Relaxed structures: Fm-3m NaCl(100) on I4/mmm Ca4P2O(001)

5 cells of NaCl(100) on 4 of Ca4P2O(001), with [031] along [010]; the film is strained by +2.1% and +2.1% in the plane and −0.6% along its normal. The learned potential PET-MAD placed the film on the substrate, for up to three pairs of terminations. DFT then relaxed up to 6 Å on each side of the interface, with the rest of the substrate held and the rest of the film rigid, and the same atoms of each slab alone.

The interface (48 Ca, 35 Cl, 35 Na, 12 O and 24 P atoms), relaxed in r2SCAN+rVV10:
154
Lattice="8.9659 0 0 0 8.9659 0 0 0 53.76" pbc="T T F"
Ca 0.003 0.005 7.141
Ca 4.485 0.005 7.141
Ca 0.003 4.488 7.141
Ca 4.485 4.488 7.141
P 2.236 2.239 7.59
P 6.719 2.239 7.59
P 2.236 6.722 7.59
P 6.719 6.722 7.59
O -0.001 4.481 9.611
O 4.482 4.481 9.611
O -0.001 8.964 9.611
O 4.482 8.964 9.611
Ca 4.48 2.241 9.654
Ca 8.963 2.241 9.654
Ca 2.239 4.482 9.651
Ca 6.722 4.482 9.651
Ca 4.48 6.724 9.654
Ca 8.963 6.724 9.654
Ca 2.239 8.965 9.651
Ca 6.722 8.965 9.651
P 2.241 2.241 11.711
P 6.724 2.241 11.711
P 2.241 6.724 11.711
P 6.724 6.724 11.711
Ca 0 0 12.27
Ca 4.483 0 12.27
Ca 0 4.483 12.27
Ca 4.483 4.483 12.27
Ca 2.241 2.241 14.574
Ca 6.724 2.241 14.574
Ca 2.241 6.724 14.574
Ca 6.724 6.724 14.574
P 0 0 15.133
P 4.483 0 15.133
P 0 4.483 15.133
P 4.483 4.483 15.133
Ca 2.241 0 17.174
Ca 6.724 0 17.174
Ca 0 2.241 17.174
O 2.241 2.241 17.174
Ca 4.483 2.241 17.174
O 6.724 2.241 17.174
Ca 2.241 4.483 17.174
Ca 6.724 4.483 17.174
Ca 0 6.724 17.174
O 2.241 6.724 17.174
Ca 4.483 6.724 17.174
O 6.724 6.724 17.174
P 0 0 19.215
P 4.483 0 19.215
P 0 4.483 19.215
P 4.483 4.483 19.215
Ca 2.241 2.241 19.774
Ca 6.724 2.241 19.774
Ca 2.241 6.724 19.774
Ca 6.724 6.724 19.774
Ca 0 0 22.078
Ca 4.483 0 22.078
Ca 0 4.483 22.078
Ca 4.483 4.483 22.078
P 2.241 2.241 22.637
P 6.724 2.241 22.637
P 2.241 6.724 22.637
P 6.724 6.724 22.637
Ca 4.479 2.221 24.67
Ca 0.013 2.264 24.652
Ca 2.227 4.489 24.706
O 4.473 4.461 24.698
Ca 6.71 4.492 24.651
O 8.947 4.499 24.704
Ca 0.008 6.746 24.727
Ca 4.462 6.706 24.715
Ca 2.26 8.946 24.745
O 4.505 8.949 24.747
Ca 6.741 8.957 24.681
O 0.014 0.028 24.757
P 6.758 2.273 26.703
P 2.196 6.663 26.734
P 2.296 2.236 26.77
P 6.673 6.704 26.773
Ca 0.062 0.25 27.224
Ca 4.45 4.342 27.175
Ca 8.822 4.572 27.186
Ca 4.66 8.895 27.235
Na 6.915 2.462 29.677
Cl 5.657 0.1 29.913
Cl 0.337 1.156 29.933
Cl 4.482 3.775 29.943
Na 5.513 6.378 29.887
Na 3.052 1.094 30.018
Na 2 4.709 29.981
Cl 8.25 4.946 29.96
Na 0.104 7.495 30.193
Cl 2.752 7.237 30.295
Cl 7.004 2.558 32.73
Cl 1.698 4.338 32.731
Cl 5.349 6.187 32.749
Na 6.055 8.903 32.726
Cl 3.367 0.917 32.79
Na 0.655 1.631 32.754
Na 4.392 3.538 32.788
Na 7.967 5.163 32.809
Cl 8.764 7.868 32.818
Na 2.624 7.104 32.887
Na 3.442 0.787 35.549
Cl 0.752 1.684 35.549
Na 7.029 2.58 35.549
Cl 4.339 3.477 35.549
Na 1.649 4.373 35.549
Cl 7.925 5.27 35.549
Na 5.235 6.167 35.549
Cl 2.546 7.063 35.549
Na 8.822 7.96 35.549
Cl 6.132 8.856 35.549
Cl 3.442 0.787 38.307
Na 0.752 1.684 38.307
Cl 7.029 2.58 38.307
Na 4.339 3.477 38.307
Cl 1.649 4.373 38.307
Na 7.925 5.27 38.307
Cl 5.235 6.167 38.307
Na 2.546 7.063 38.307
Cl 8.822 7.96 38.307
Na 6.132 8.856 38.307
Na 3.442 0.787 41.065
Cl 0.752 1.684 41.065
Na 7.029 2.58 41.065
Cl 4.339 3.477 41.065
Na 1.649 4.373 41.065
Cl 7.925 5.27 41.065
Na 5.235 6.167 41.065
Cl 2.546 7.063 41.065
Na 8.822 7.96 41.065
Cl 6.132 8.856 41.065
Cl 3.443 0.785 43.813
Na 0.766 1.689 43.843
Cl 7.029 2.579 43.813
Na 4.352 3.482 43.843
Cl 1.65 4.372 43.813
Na 7.939 5.276 43.843
Cl 5.236 6.165 43.813
Na 2.559 7.069 43.843
Cl 8.822 7.958 43.813
Na 6.145 8.862 43.843
Na 3.448 0.786 46.531
Na 7.034 2.58 46.531
Na 1.655 4.373 46.531
Na 5.241 6.166 46.531
Na 8.827 7.959 46.531
Cl 0.756 1.681 46.633
Cl 4.343 3.474 46.633
Cl 7.929 5.267 46.633
Cl 2.549 7.06 46.633
Cl 6.136 8.854 46.633

The strained slab of Fm-3m NaCl(100) alone (35 Cl and 35 Na atoms), relaxed in r2SCAN+rVV10:
70
Lattice="8.9659 0 0 0 8.9659 0 0 0 30.24" pbc="T T F"
Cl 0.749 1.686 6.796
Cl 4.34 3.474 6.798
Cl 7.926 5.267 6.799
Cl 2.546 7.064 6.797
Cl 6.133 8.85 6.795
Na 3.447 0.786 6.9
Na 7.035 2.578 6.901
Na 1.653 4.373 6.901
Na 5.245 6.175 6.9
Na 8.827 7.961 6.893
Cl 3.438 0.786 9.614
Na 0.751 1.684 9.58
Cl 7.025 2.578 9.614
Na 4.338 3.474 9.579
Cl 1.645 4.374 9.614
Na 7.925 5.272 9.579
Cl 5.232 6.166 9.613
Na 2.541 7.062 9.577
Cl 8.82 7.962 9.605
Na 6.135 8.856 9.578
Na 3.435 0.791 12.36
Cl 0.745 1.688 12.36
Na 7.021 2.584 12.36
Cl 4.331 3.481 12.36
Na 1.642 4.378 12.36
Cl 7.918 5.274 12.36
Na 5.228 6.171 12.36
Cl 2.538 7.067 12.36
Na 8.814 7.964 12.36
Cl 6.125 8.861 12.36
Cl 3.435 0.791 15.118
Na 0.745 1.688 15.118
Cl 7.021 2.584 15.118
Na 4.331 3.481 15.118
Cl 1.642 4.378 15.118
Na 7.918 5.274 15.118
Cl 5.228 6.171 15.118
Na 2.538 7.067 15.118
Cl 8.814 7.964 15.118
Na 6.125 8.861 15.118
Na 3.435 0.791 17.876
Cl 0.745 1.688 17.876
Na 7.021 2.584 17.876
Cl 4.331 3.481 17.876
Na 1.642 4.378 17.876
Cl 7.918 5.274 17.876
Na 5.228 6.171 17.876
Cl 2.538 7.067 17.876
Na 8.814 7.964 17.876
Cl 6.125 8.861 17.876
Cl 3.436 0.79 20.624
Cl 7.022 2.583 20.624
Cl 1.642 4.376 20.624
Cl 5.229 6.169 20.624
Cl 8.815 7.962 20.624
Na 0.758 1.693 20.654
Na 4.345 3.487 20.654
Na 7.931 5.28 20.654
Na 2.552 7.073 20.654
Na 6.138 8.866 20.654
Na 3.44 0.791 23.342
Na 7.027 2.584 23.342
Na 1.647 4.377 23.342
Na 5.234 6.17 23.342
Na 8.82 7.963 23.342
Cl 0.749 1.685 23.445
Cl 4.335 3.478 23.445
Cl 7.921 5.271 23.445
Cl 2.542 7.065 23.445
Cl 6.128 8.858 23.445
